Relaxed point defects in W2C (P-31m)

Each is one defect in a periodic cell, named by the atoms that it adds and removes. Nearby atoms may have rearranged, and its site needn't be the most stable one. Unless it was free, the lattice is the bulk crystal's, which may come from another functional.

Ga in place of one W atom (C24GaW47), relaxed in r2SCAN:
72
Lattice="0 0 9.488 5.2264 9.0524 0 -10.4528 0 0" pbc="T T T"
C -5.21 0 0.04
C -0.04 0 0.031
Ga -8.494 0 0.925
W -0.925 1.527 1.145
W 4.302 7.525 1.145
W -3.485 0 1.193
W -6.104 1.529 1.186
W -3.469 3.036 1.191
W 1.753 3.062 1.201
W -6.12 4.533 1.187
W -0.893 4.519 1.187
W -3.474 5.991 1.201
W 1.758 6.016 1.191
W -0.878 7.524 1.186
C -7.859 1.502 2.349
C -2.632 7.551 2.349
C -2.614 1.506 2.399
C -5.223 3.025 2.384
C -0.01 2.988 2.364
C 0.004 6.028 2.384
C -5.236 6.064 2.364
C 2.612 7.546 2.399
W -6.959 0 3.55
W -1.743 0 3.599
W -9.531 1.525 3.585
W -4.364 1.501 3.582
W -6.973 3.018 3.566
W -1.746 3.021 3.576
W -4.34 4.54 3.556
W 0.887 4.513 3.556
W -1.747 6.035 3.566
W 3.48 6.031 3.576
W -4.304 7.527 3.585
W 0.862 7.551 3.582
C -10.428 0 4.719
C -5.246 0 4.745
C -7.841 4.521 4.747
C -2.615 4.531 4.747
W -8.726 0 5.935
W -3.49 0 5.911
W -6.095 1.502 5.931
W -0.866 1.506 5.915
W -8.703 3.024 5.915
W -3.493 3.031 5.915
W -6.101 4.535 5.925
W -0.874 4.518 5.925
W -3.477 6.029 5.915
W 1.733 6.022 5.915
W -6.092 7.547 5.915
W -0.868 7.551 5.931
C -7.851 1.506 7.135
C -2.623 1.516 7.099
C -5.234 3.021 7.122
C 0.001 3.004 7.13
C -5.225 6.048 7.13
C -0.007 6.032 7.122
C -2.625 7.547 7.135
C 2.604 7.536 7.099
W -6.903 0 8.278
W -1.761 0 8.293
W -4.366 1.499 8.316
W 0.837 1.477 8.326
W -6.974 3.01 8.327
W -1.748 3.006 8.32
W -4.359 4.533 8.315
W 0.868 4.52 8.315
W -1.748 6.042 8.327
W 3.478 6.046 8.32
W -4.389 7.575 8.326
W 0.861 7.553 8.316
C -2.609 4.518 9.465
C 2.617 4.535 9.465

Ga in place of one C atom (C23GaW48), relaxed in r2SCAN:
72
Lattice="0 0 9.488 5.2264 9.0524 0 -10.4528 0 0" pbc="T T T"
W -1.049 1.386 1.032
W -8.515 2.925 1.032
W -0.889 4.742 1.032
W -6.053 1.503 1.176
W -3.484 3.024 1.175
W -6.104 4.538 1.173
W -3.491 6.023 1.173
W 1.747 6.032 1.175
W -6.083 7.543 1.173
W -0.889 7.585 1.176
W -3.49 9.049 1.175
W 1.715 9.016 1.176
C -7.785 1.477 2.372
C -2.668 1.477 2.372
C -5.226 3.037 2.372
Ga 0 3.017 2.372
C -5.226 6.035 2.372
C 0 6.098 2.372
C -2.63 7.534 2.372
C 2.63 7.534 2.372
W -4.4 1.503 3.568
W -6.969 3.024 3.569
W -4.348 4.538 3.571
W -6.961 6.023 3.571
W -1.747 6.032 3.569
W -4.369 7.543 3.571
W 0.889 7.585 3.568
W -1.715 9.016 3.568
W 3.49 9.049 3.569
W -9.404 1.386 3.712
W -1.938 2.925 3.712
W 0.889 4.742 3.712
C -5.226 0 4.755
C -7.811 4.519 4.771
C -2.621 4.555 4.771
C 5.206 9.031 4.771
W -6.077 1.509 5.918
W -0.89 1.5 5.923
W -8.693 3.005 5.923
W -6.105 4.53 5.934
W -0.869 4.548 5.923
W -3.484 6.026 5.934
W -6.09 7.549 5.934
W -0.882 7.561 5.918
W 1.732 9.034 5.918
W -3.483 3.026 5.951
W 1.749 6.029 5.951
W -3.493 9.049 5.951
C -7.817 1.496 7.116
C -2.636 1.496 7.116
C -5.226 3.016 7.116
C 0 3.017 7.116
C -5.226 6.035 7.116
C 0 6.061 7.116
C -2.612 7.545 7.116
C 2.612 7.545 7.116
W -9.562 1.5 8.309
W -4.376 1.509 8.314
W -6.97 3.026 8.281
W -1.76 3.005 8.309
W -4.347 4.53 8.298
W 0.869 4.548 8.309
W -6.969 6.026 8.298
W -1.749 6.029 8.281
W -4.363 7.549 8.298
W 0.882 7.561 8.314
W -1.732 9.034 8.314
W 3.493 9.049 8.281
C -5.226 0 9.477
C -2.642 4.519 9.461
C 2.621 4.555 9.461
C -5.206 9.031 9.461
